Relaxed structures: Pm-3n Nb3Au(100) on Fm-3m Au(100)

4 cells of Nb3Au(100) on 13 of Au(100), with [001] along [015]; the film is strained by +0.7% and +0.7% in the plane and −0.2% along its normal. The learned potential PET-MAD placed the film on the substrate, for up to three pairs of terminations. DFT then relaxed up to 6 Å on each side of the interface, with the rest of the substrate held and the rest of the film rigid, and the same atoms of each slab alone.

The interface (98 Au and 60 Nb atoms), relaxed in r2SCAN+rVV10:
158
Lattice="-8.722 -5.8147 0 5.8147 -8.722 0 0 0 38.4" pbc="T T F"
Au -1.451 -13.089 7.506
Au -4.358 -10.182 7.506
Au -1.451 -10.182 7.506
Au 1.456 -10.182 7.506
Au -7.266 -7.274 7.506
Au -4.358 -7.274 7.506
Au -1.451 -7.274 7.506
Au 1.456 -7.274 7.506
Au 4.364 -7.274 7.506
Au -4.358 -4.367 7.506
Au -1.451 -4.367 7.506
Au 1.456 -4.367 7.506
Au -1.451 -1.46 7.506
Au -2.906 -11.637 9.543
Au 0.001 -11.637 9.543
Au -5.814 -8.729 9.543
Au -2.906 -8.729 9.543
Au 0.001 -8.729 9.543
Au 2.908 -8.729 9.543
Au -5.814 -5.822 9.543
Au -2.906 -5.822 9.543
Au 0.001 -5.822 9.543
Au 2.908 -5.822 9.543
Au -2.906 -2.915 9.543
Au 0.001 -2.915 9.543
Au 0.001 -0.007 9.543
Au -1.447 -13.08 11.611
Au -4.354 -10.173 11.611
Au -1.447 -10.173 11.611
Au 1.46 -10.173 11.611
Au -7.262 -7.265 11.611
Au -4.354 -7.265 11.611
Au -1.447 -7.265 11.611
Au 1.46 -7.265 11.611
Au 4.368 -7.265 11.611
Au -4.354 -4.358 11.611
Au -1.447 -4.358 11.611
Au 1.46 -4.358 11.611
Au -1.447 -1.451 11.611
Au -2.959 -11.578 13.621
Au -2.801 -8.759 13.638
Au -5.736 -8.715 13.646
Au 0.018 -8.714 13.64
Au 5.787 -8.689 13.595
Au -0.071 -2.994 13.607
Au -2.879 -2.865 13.581
Au -0.021 -11.569 13.682
Au 2.883 -8.737 13.66
Au -0.013 -5.857 13.69
Au 2.859 -5.889 13.679
Au -5.747 -5.782 13.724
Au -2.887 -5.811 13.803
Au -7.487 -7.349 15.45
Au -1.64 -12.884 15.608
Au 1.474 -4.352 15.618
Au -4.168 -3.951 15.646
Au -4.429 -10.405 15.742
Au 1.357 -9.857 15.746
Au 4.272 -7.514 15.715
Au -4.042 -7.641 15.756
Au -1.208 -7.347 15.75
Au -1.596 -1.679 15.844
Au -1.29 -4.43 16.014
Au -1.687 -10.171 16.094
Au 1.584 -7.093 16.404
Au -5.689 -5.85 16.784
Au -0.102 -8.998 18.015
Au -4.595 -11.922 18.068
Au 0.054 -11.89 18.137
Au -3.201 -4.808 18.068
Au 1.14 -1.825 18.118
Au 2.387 -10.664 18.209
Au -4.984 -8.992 18.191
Au 4.461 -9.035 18.248
Au -2.705 -7.684 18.25
Au -0.599 -6.112 18.249
Au -2.103 -13.402 18.304
Au 1.613 -4.692 18.319
Nb -0.989 -3.31 19.15
Nb -2.354 -10.496 19.158
Nb 1.992 -7.615 19.239
Nb -5.32 -6.22 19.392
Nb 0.482 -10.161 20.544
Nb -3.882 -13.04 20.61
Nb -5.28 -10.894 20.617
Nb -0.933 -8.033 20.588
Nb -2.407 -5.791 20.612
Nb -3.85 -3.668 20.599
Nb 1.918 -2.88 20.638
Nb 0.489 -0.744 20.646
Au -0.925 -12.725 20.715
Au 3.388 -9.815 20.705
Au -3.87 -8.346 20.713
Au 0.512 -5.482 20.735
Nb -2.421 -10.556 21.789
Nb 1.957 -7.643 21.838
Nb -0.944 -3.269 21.782
Nb -5.317 -6.179 21.92
Au -0.241 -9.118 23.145
Nb -2.084 -13.437 23.193
Nb 0.167 -11.997 23.192
Nb 2.295 -10.543 23.185
Nb -4.959 -9.125 23.189
Nb 4.521 -9.097 23.181
Au -7.486 -7.627 23.197
Nb -2.75 -7.616 23.186
Nb -0.592 -6.218 23.204
Au 4.103 -6.193 23.18
Au -3.104 -4.714 23.171
Nb 1.585 -4.702 23.196
Nb -2.42 -10.547 24.47
Nb 1.929 -7.648 24.475
Nb -5.304 -6.17 24.497
Nb -0.954 -3.267 24.474
Nb -3.858 -13.084 25.764
Au -0.952 -12.717 25.766
Nb -5.317 -10.9 25.764
Nb 0.503 -10.177 25.764
Au 3.409 -9.81 25.766
Nb -6.765 -8.723 25.764
Au -3.859 -8.356 25.766
Nb -0.956 -7.992 25.764
Nb -8.224 -6.539 25.764
Nb -2.404 -5.816 25.764
Au 0.502 -5.449 25.766
Nb -3.863 -3.631 25.764
Nb -2.414 -10.543 27.107
Nb 1.947 -7.636 27.107
Nb -5.322 -6.182 27.107
Nb -0.961 -3.275 27.107
Au -4.593 -11.999 28.283
Au -0.232 -9.092 28.283
Au -7.5 -7.638 28.283
Au -3.139 -4.731 28.283
Nb -2.05 -13.45 28.35
Nb 0.143 -11.989 28.357
Nb 2.311 -10.542 28.35
Nb -4.957 -9.089 28.35
Nb 4.503 -9.081 28.357
Nb -2.765 -7.628 28.357
Nb -0.596 -6.181 28.35
Nb 1.596 -4.72 28.357
Nb -2.412 -10.54 29.76
Nb 1.949 -7.633 29.76
Nb -5.32 -6.179 29.76
Nb -0.959 -3.272 29.76
Nb 0.455 -10.132 30.772
Nb -0.945 -8.056 30.77
Nb 4.816 -7.224 30.772
Nb -2.452 -5.771 30.772
Nb 3.416 -5.148 30.77
Nb -3.852 -3.695 30.77
Nb 1.909 -2.863 30.772
Nb 0.509 -0.787 30.77
Au -0.968 -12.732 30.881
Au 3.393 -9.824 30.881
Au -3.875 -8.371 30.881
Au 0.486 -5.463 30.881

The strained slab of Pm-3n Nb3Au(100) alone (20 Au and 60 Nb atoms), relaxed in r2SCAN+rVV10:
80
Lattice="-8.722 -5.8147 0 5.8147 -8.722 0 0 0 25.6" pbc="T T F"
Nb -2.431 -10.551 7.084
Nb 1.926 -7.642 7.084
Nb -5.338 -6.188 7.084
Nb -0.982 -3.283 7.084
Au -0.979 -12.732 8.028
Au 3.381 -9.822 8.029
Au -3.887 -8.372 8.029
Au 0.473 -5.462 8.028
Nb 0.445 -10.145 8.297
Nb -0.95 -8.05 8.297
Nb 4.807 -7.236 8.297
Nb -2.464 -5.785 8.297
Nb 3.41 -5.143 8.297
Nb -3.856 -3.688 8.297
Nb 1.899 -2.875 8.297
Nb 0.503 -0.782 8.297
Nb -2.434 -10.551 9.509
Nb 1.928 -7.643 9.509
Nb -5.34 -6.191 9.509
Nb -0.979 -3.281 9.509
Nb -2.091 -13.472 10.741
Nb 0.135 -11.989 10.737
Nb 2.269 -10.565 10.741
Nb -4.998 -9.112 10.741
Nb 4.496 -9.081 10.737
Nb -2.772 -7.627 10.737
Nb -0.637 -6.204 10.741
Nb 1.588 -4.72 10.737
Au -0.252 -9.097 10.859
Au 4.109 -6.189 10.859
Au -3.159 -4.735 10.859
Au 1.202 -1.828 10.86
Nb -2.432 -10.55 12.142
Nb 1.929 -7.642 12.142
Nb -5.339 -6.188 12.142
Nb -0.978 -3.282 12.142
Au -0.975 -12.728 13.377
Nb 0.479 -10.188 13.376
Au 3.386 -9.821 13.377
Au -3.883 -8.367 13.377
Nb -0.979 -8.003 13.375
Nb 4.84 -7.28 13.376
Nb -2.428 -5.827 13.376
Au 0.478 -5.46 13.377
Nb 3.382 -5.096 13.375
Nb -3.887 -3.642 13.375
Nb 1.933 -2.919 13.376
Nb 0.474 -0.735 13.375
Nb -2.438 -10.554 14.718
Nb 1.923 -7.646 14.718
Nb -5.345 -6.193 14.718
Nb -0.984 -3.285 14.718
Au -0.256 -9.103 15.894
Au 4.106 -6.195 15.894
Au -3.163 -4.742 15.894
Au 1.198 -1.835 15.894
Nb -2.073 -13.461 15.961
Nb 0.119 -12 15.968
Nb 2.288 -10.553 15.961
Nb -4.981 -9.1 15.961
Nb 4.48 -9.092 15.968
Nb -2.788 -7.639 15.968
Nb -0.62 -6.192 15.961
Nb 1.573 -4.731 15.968
Nb -2.436 -10.551 17.371
Nb 1.925 -7.644 17.371
Nb -5.343 -6.19 17.371
Nb -0.982 -3.283 17.371
Nb 0.432 -10.143 18.383
Nb -0.968 -8.066 18.381
Nb 4.793 -7.235 18.383
Nb -2.476 -5.782 18.383
Nb 3.393 -5.159 18.381
Nb -3.876 -3.705 18.381
Nb 1.885 -2.874 18.383
Nb 0.485 -0.798 18.381
Au -0.992 -12.743 18.493
Au 3.369 -9.835 18.493
Au -3.899 -8.382 18.493
Au 0.462 -5.474 18.493

The interface (98 Au and 60 Nb atoms), relaxed in r2SCAN+rVV10:
158
Lattice="-8.722 -5.8147 0 5.8147 -8.722 0 0 0 38.4" pbc="T T F"
Au -1.451 -13.089 7.188
Au -4.358 -10.182 7.188
Au -1.451 -10.182 7.188
Au 1.456 -10.182 7.188
Au -7.266 -7.274 7.188
Au -4.358 -7.274 7.188
Au -1.451 -7.274 7.188
Au 1.456 -7.274 7.188
Au 4.364 -7.274 7.188
Au -4.358 -4.367 7.188
Au -1.451 -4.367 7.188
Au 1.456 -4.367 7.188
Au -1.451 -1.46 7.188
Au -2.906 -11.637 9.224
Au 0.001 -11.637 9.224
Au -5.814 -8.729 9.224
Au -2.906 -8.729 9.224
Au 0.001 -8.729 9.224
Au 2.908 -8.729 9.224
Au -5.814 -5.822 9.224
Au -2.906 -5.822 9.224
Au 0.001 -5.822 9.224
Au 2.908 -5.822 9.224
Au -2.906 -2.915 9.224
Au 0.001 -2.915 9.224
Au 0.001 -0.007 9.224
Au -1.447 -13.08 11.292
Au -4.354 -10.173 11.292
Au -1.447 -10.173 11.292
Au 1.46 -10.173 11.292
Au -7.262 -7.265 11.292
Au -4.354 -7.265 11.292
Au -1.447 -7.265 11.292
Au 1.46 -7.265 11.292
Au 4.368 -7.265 11.292
Au -4.354 -4.358 11.292
Au -1.447 -4.358 11.292
Au 1.46 -4.358 11.292
Au -1.447 -1.451 11.292
Au 2.869 -8.788 13.314
Au -5.77 -5.852 13.326
Au -2.884 -5.803 13.315
Au 0.007 -5.837 13.303
Au 2.932 -5.772 13.31
Au -0.009 -0.038 13.283
Au -2.869 -11.612 13.352
Au 0.049 -11.599 13.372
Au -2.906 -8.756 13.354
Au -0.027 -8.766 13.372
Au -5.836 -8.732 13.412
Au 0.014 -2.898 13.352
Au -2.876 -2.849 13.358
Au -1.392 -13.157 15.229
Au 4.322 -7.375 15.19
Au -4.274 -7.294 15.268
Au 1.468 -7.305 15.275
Au -1.423 -4.342 15.282
Au -1.396 -7.254 15.434
Au -7.533 -7.213 15.437
Au 1.478 -4.482 15.397
Au -4.212 -4.217 15.381
Au -4.317 -10.341 15.539
Au -1.485 -10.121 15.499
Au 1.402 -10.093 15.665
Au -1.605 -1.484 15.767
Au -5.938 -8.597 17.179
Au -5.436 -5.795 17.244
Au -2.974 -12.585 17.389
Au -0.216 -11.772 17.373
Au -2.919 -8.482 17.443
Au 2.939 -8.213 17.466
Au 0.23 -6.203 17.485
Au -0.125 -3.342 17.471
Au -2.59 -5.421 17.594
Au 0.037 -8.905 18.116
Au -3.195 -2.729 18.062
Au -7.803 -6.541 18.299
Au -4.736 -10.771 18.367
Nb -4.783 -8.127 19.691
Nb 4.679 -7.962 19.703
Au 2.023 -6.532 19.684
Nb 1.737 -3.637 19.67
Nb -1.689 -12.69 19.774
Au -2.21 -9.785 19.805
Nb -2.464 -6.938 19.842
Nb -0.509 -5.042 19.83
Au -0.918 -2.152 19.839
Nb 0.36 -11.061 19.908
Nb 2.449 -9.39 19.898
Au -4.957 -5.273 19.867
Nb -0.028 -8.123 20.915
Nb -2.905 -3.795 20.925
Nb -4.334 -11.19 21.043
Nb -7.272 -6.794 21.022
Nb 2.903 -7.736 22.241
Au -2.867 -13.294 22.327
Nb -1.45 -10.747 22.328
Au -5.785 -8.961 22.281
Nb -2.899 -8.527 22.287
Nb -4.38 -6.415 22.338
Au -1.501 -5.945 22.341
Nb 1.375 -5.597 22.287
Nb -5.776 -4.15 22.327
Nb 0.024 -3.406 22.291
Au 1.447 -10.305 22.373
Nb -1.495 -1.209 22.37
Nb -4.347 -11.086 23.618
Nb -0.023 -8.142 23.579
Nb -7.244 -6.74 23.609
Nb -2.925 -3.783 23.572
Nb -1.813 -12.523 24.884
Nb 0.365 -11.076 24.883
Au -2.18 -9.62 24.881
Nb 2.548 -9.616 24.884
Nb -4.72 -8.162 24.884
Nb 4.726 -8.168 24.883
Nb -2.543 -6.715 24.883
Au 2.18 -6.712 24.881
Au -5.088 -5.259 24.881
Nb -0.359 -5.254 24.884
Nb 1.819 -3.807 24.883
Au -0.727 -2.351 24.881
Nb -4.362 -11.071 26.18
Nb -0.001 -8.164 26.18
Nb -7.269 -6.71 26.18
Nb -2.908 -3.803 26.18
Au -2.908 -13.255 27.449
Au 1.453 -10.348 27.449
Au -5.816 -8.894 27.449
Au -1.455 -5.987 27.449
Nb -1.454 -10.714 27.505
Nb -2.912 -8.528 27.506
Nb 2.907 -7.806 27.505
Nb -4.362 -6.353 27.505
Nb 1.449 -5.621 27.506
Nb -5.82 -4.167 27.506
Nb -0.001 -3.445 27.505
Nb -1.459 -1.26 27.506
Nb -4.367 -11.082 28.779
Nb -0.005 -8.175 28.779
Nb -7.274 -6.721 28.779
Nb -2.913 -3.814 28.779
Nb -1.844 -12.551 29.986
Nb 0.393 -11.056 29.989
Nb 2.517 -9.643 29.986
Nb -4.751 -8.19 29.986
Nb 4.754 -8.149 29.989
Nb -2.514 -6.695 29.989
Nb -0.39 -5.282 29.986
Nb 1.847 -3.788 29.989
Au -2.188 -9.632 30.163
Au 2.173 -6.724 30.163
Au -5.095 -5.271 30.163
Au -0.734 -2.363 30.163
Nb -4.374 -11.087 31.199
Nb -0.013 -8.18 31.199
Nb -7.281 -6.726 31.199
Nb -2.92 -3.819 31.199

The strained slab of Pm-3n Nb3Au(100) alone (20 Au and 60 Nb atoms), relaxed in r2SCAN+rVV10:
80
Lattice="-8.722 -5.8147 0 5.8147 -8.722 0 0 0 25.6" pbc="T T F"
Au -2.221 -9.716 7.061
Au 2.14 -6.811 7.06
Au -4.999 -5.267 7.06
Au -0.635 -2.361 7.061
Nb -1.722 -12.686 7.21
Nb 0.318 -11.017 7.208
Nb 2.641 -9.783 7.21
Nb -4.77 -8.11 7.21
Nb 4.678 -8.11 7.209
Nb -2.449 -6.873 7.207
Nb -0.41 -5.203 7.21
Nb 1.914 -3.969 7.209
Nb -4.338 -11.125 8.267
Nb 0.022 -8.216 8.267
Nb -7.245 -6.765 8.267
Nb -2.885 -3.857 8.267
Nb -1.416 -10.786 9.618
Nb -2.903 -8.556 9.616
Nb 2.947 -7.877 9.617
Nb -4.322 -6.424 9.618
Nb 1.456 -5.649 9.616
Nb -5.808 -4.193 9.616
Nb 0.04 -3.516 9.618
Nb -1.448 -1.287 9.616
Au -2.884 -13.306 9.693
Au 1.475 -10.396 9.693
Au -5.792 -8.945 9.693
Au -1.433 -6.036 9.693
Nb -4.341 -11.127 10.907
Nb 0.019 -8.218 10.907
Nb -7.243 -6.762 10.907
Nb -2.882 -3.853 10.907
Nb -1.793 -12.573 12.202
Nb 0.385 -11.126 12.201
Au -2.16 -9.67 12.2
Nb 2.568 -9.666 12.202
Nb -4.7 -8.212 12.202
Nb 4.746 -8.219 12.201
Nb -2.522 -6.765 12.201
Au 2.201 -6.762 12.2
Au -5.068 -5.309 12.2
Nb -0.339 -5.305 12.202
Nb 1.839 -3.858 12.201
Au -0.707 -2.401 12.2
Nb -4.342 -11.121 13.499
Nb 0.019 -8.214 13.499
Nb -7.249 -6.76 13.499
Nb -2.888 -3.853 13.499
Au -2.888 -13.306 14.768
Nb -1.434 -10.764 14.824
Au 1.473 -10.398 14.768
Au -5.796 -8.944 14.768
Nb -2.892 -8.579 14.825
Nb 2.927 -7.857 14.824
Nb -4.342 -6.403 14.824
Au -1.435 -6.037 14.768
Nb 1.469 -5.671 14.825
Nb -5.8 -4.218 14.825
Nb 0.019 -3.495 14.824
Nb -1.439 -1.31 14.825
Nb -4.346 -11.132 16.098
Nb 0.015 -8.225 16.098
Nb -7.254 -6.771 16.098
Nb -2.893 -3.864 16.098
Nb -1.824 -12.601 17.305
Nb 0.413 -11.106 17.308
Nb 2.537 -9.694 17.305
Nb -4.731 -8.24 17.305
Nb 4.774 -8.199 17.308
Nb -2.494 -6.745 17.308
Nb -0.37 -5.332 17.305
Nb 1.867 -3.838 17.308
Au -2.168 -9.682 17.482
Au 2.193 -6.775 17.482
Au -5.075 -5.321 17.482
Au -0.714 -2.413 17.482
Nb -4.353 -11.137 18.518
Nb 0.008 -8.23 18.518
Nb -7.261 -6.776 18.518
Nb -2.9 -3.869 18.518
